Relaxed crystal structures

KOCN (Pbcm), relaxed in r2SCAN:
{"group": "Pbcm", "cell": {"a": 6.035, "b": 6.102, "c": 6.951}, "sites": [["K", "4c", 0.2383, 0.25, 0], ["O", "4d", 0.6068, 0.1107, 0.25], ["C", "4d", 0.7481, 0.2531, 0.25], ["N", "4d", 0.8846, 0.3931, 0.25]]}

K2CO3 (P21/c), relaxed in r2SCAN:
{"group": "P2_1/c", "cell": {"a": 5.637, "b": 9.783, "c": 6.837, "beta": 99.36}, "sites": [["K", "4e", 0.7406, 0.0823, 0.7048], ["K", "4e", 0.2363, 0.236, -0.0302], ["C", "4e", 0.7478, 0.0829, 0.2516], ["O", "4e", 0.7654, 0.957, 0.3094], ["O", "4e", 0.9147, 0.1379, 0.1692], ["O", "4e", 0.5625, 0.1536, 0.2797]]}

K2MoO4(CO2) (C2), relaxed in r2SCAN:
{"group": "C2", "cell": {"a": 11.518, "b": 6.18, "c": 6.01, "beta": 119.39}, "sites": [["K", "4c", 0.2452, 0, 0.2576], ["Mo", "2a", 0, 0.4966, 0], ["C", "2b", 0, 0.8935, 0.5], ["O", "4c", 0.0865, 0.3311, 0.2725], ["O", "4c", 0.1057, 0.8946, 0.5214], ["O", "4c", 0.1157, 0.6614, 0.9626]]}

K2ZnCH6 (Pnma), relaxed in r2SCAN:
{"group": "Pnma", "cell": {"a": 8.241, "b": 5.927, "c": 10.664}, "sites": [["K", "4c", 0.6246, 0.25, 0.4214], ["K", "4c", 0.9798, 0.25, 0.6963], ["Zn", "4c", 0.2375, 0.25, 0.4256], ["C", "4c", 0.9901, 0.25, 0.4024], ["H", "4c", 0.2956, 0.25, 0.5772], ["H", "8d", 0.3244, 0.021, 0.364], ["H", "4c", 0.9467, 0.25, 0.3051], ["H", "8d", 0.9324, 0.1031, 0.4461]]}

K2MoO4(CO2) (C2), relaxed in PBEsol:
{"group": "C2", "cell": {"a": 11.556, "b": 6.169, "c": 6.001, "beta": 119.48}, "sites": [["K", "4c", 0.245, 0, 0.2565], ["Mo", "2a", 0, 0.4994, 0], ["C", "2b", 0, 0.8924, 0.5], ["O", "4c", 0.09, 0.3335, 0.272], ["O", "4c", 0.1055, 0.8952, 0.5191], ["O", "4c", 0.1133, 0.6645, 0.9556]]}

K2Be(CN2)2 (I-4), relaxed in r2SCAN:
{"group": "I-4", "cell": {"a": 5.208, "c": 10.807}, "sites": [["Be", "2a", 0, 0, 0], ["K", "4e", 0, 0, 0.315], ["C", "4f", 0.5, 0, 0.0876], ["N", "8g", 0.2671, 0.029, 0.0936]]}

K2Be(CN2)2 (I-42d), relaxed in r2SCAN:
{"group": "I-42d", "cell": {"a": 7.037, "c": 10.997}, "sites": [["Be", "4a", 0, 0, 0], ["K", "8d", 0.631, 0.25, 0.125], ["C", "8d", 0.1823, 0.25, 0.125], ["N", "16e", 0.1867, 0.0849, 0.09]]}

KCO3 (C2), relaxed in r2SCAN:
{"group": "C2", "cell": {"a": 13.584, "b": 3.904, "c": 6, "beta": 100.69}, "sites": [["K", "4c", 0.1538, 0.5, 0.7109], ["C", "4c", 0.1097, 0.05, 1.1822], ["O", "4c", 0.1335, 1.0256, 0.3921], ["O", "4c", 0.1544, -0.0402, 1.0307], ["O", "4c", -0.0169, 0.2219, 0.8768]]}

KCO3 (P-1), relaxed in r2SCAN:
{"group": "P-1", "cell": {"a": 4.112, "b": 5.823, "c": 6.733, "alpha": 105.15, "beta": 95.04, "gamma": 90.72}, "sites": [["K", "2i", 0.2421, 0.3082, 0.1944], ["C", "2i", 0.2997, 0.1649, 0.7171], ["O", "2i", 0.2376, 0.3799, 0.7757], ["O", "2i", 0.249, 0.9983, 0.7936], ["O", "2i", 0.4597, 0.1264, 0.536]]}

KCO3 (C2/c), relaxed in PBEsol:
{"group": "C2/c", "cell": {"a": 13.967, "b": 6.823, "c": 6.586, "beta": 95.87}, "sites": [["K", "8f", 0.3719, 0.6999, 0.342], ["C", "8f", 0.3984, 0.2353, 0.3209], ["O", "8f", 0.4404, 0.3217, 0.4697], ["O", "8f", 0.3149, 0.2504, 0.235], ["O", "8f", 0.4487, 0.0926, 0.2151]]}

KCO3 (P-1), relaxed in PBEsol:
{"group": "P-1", "cell": {"a": 4.489, "b": 5.557, "c": 6.938, "alpha": 111.8, "beta": 81.85, "gamma": 89.59}, "sites": [["K", "2i", 0.6964, 0.6769, 0.2561], ["C", "2i", 0.224, 0.1742, 0.198], ["O", "2i", 0.2205, 0.381, 0.1674], ["O", "2i", 0.342, 0.1095, 0.3254], ["O", "2i", 0.0752, -0.0363, 0.0748]]}

KCO3 (P-1), relaxed in r2SCAN:
{"group": "P-1", "cell": {"a": 4.741, "b": 5.403, "c": 6.791, "alpha": 114.06, "beta": 80.1, "gamma": 89.99}, "sites": [["K", "2i", 0.7011, 0.6556, 0.2525], ["C", "2i", 0.23, 0.1662, 0.1935], ["O", "2i", 0.2208, 0.3864, 0.1781], ["O", "2i", 0.3557, 0.0879, 0.3063], ["O", "2i", 0.0767, -0.0455, 0.067]]}

K5NaC6O18 (P1), relaxed in PBEsol:
{"group": "P1", "cell": {"a": 7.813, "b": 5.759, "c": 10.685, "alpha": 98.72, "beta": 79.11, "gamma": 103.02}, "sites": [["Na", "1a", 0.2103, 0.3082, 0.9841], ["K", "1a", 0.5372, 0.3248, 0.6668], ["K", "1a", 0.8989, 0.3331, 0.3207], ["K", "1a", 0.8068, 0.7542, 0.0179], ["K", "1a", 0.4735, 0.733, 0.3499], ["K", "1a", 0.13, 0.7381, 0.6866], ["C", "1a", 0.5993, 0.2169, 0.1435], ["C", "1a", 0.9186, 0.2245, 0.8108], ["C", "1a", 0.257, 0.2005, 0.469], ["C", "1a", 0.4015, 0.8468, 0.8864], ["C", "1a", 0.1173, 0.8515, 0.1824], ["C", "1a", 0.7581, 0.8489, 0.5397], ["O", "1a", 0.625, 0.438, 0.177], ["O", "1a", 0.9221, 0.4425, 0.8446], ["O", "1a", 0.2667, 0.4183, 0.509], ["O", "1a", 0.3773, 0.6249, 0.8529], ["O", "1a", 0.1019, 0.6326, 0.1439], ["O", "1a", 0.7452, 0.6297, 0.5022], ["O", "1a", 0.6414, 1.055, 0.1887], ["O", "1a", 0.9806, 1.0784, 0.8542], ["O", "1a", 0.2959, 1.0379, 0.5154], ["O", "1a", 0.3635, 0.0095, 0.8392], ["O", "1a", 0.0834, 0.0185, 0.1363], ["O", "1a", 0.7231, 0.0122, 0.4916], ["O", "1a", 0.512, 0.1629, 0.0367], ["O", "1a", 0.8294, 0.1552, 0.7054], ["O", "1a", 0.1935, 0.1535, 0.3517], ["O", "1a", 0.4849, 0.9015, 0.9949], ["O", "1a", 0.179, 0.8961, 0.3009], ["O", "1a", 0.8201, 0.8979, 0.6582]]}

KCO3 (P21/c), relaxed in r2SCAN:
{"group": "P2_1/c", "cell": {"a": 6.857, "b": 4.04, "c": 11.74, "beta": 103.98}, "sites": [["K", "4e", 0.3062, 0.2325, 0.3496], ["C", "4e", 0.2197, 0.7971, 0.0858], ["O", "4e", 0.2724, 0.7249, 0.192], ["O", "4e", 0.306, 0.7571, 1.0058], ["O", "4e", 0.0315, 0.9533, 0.0626]]}
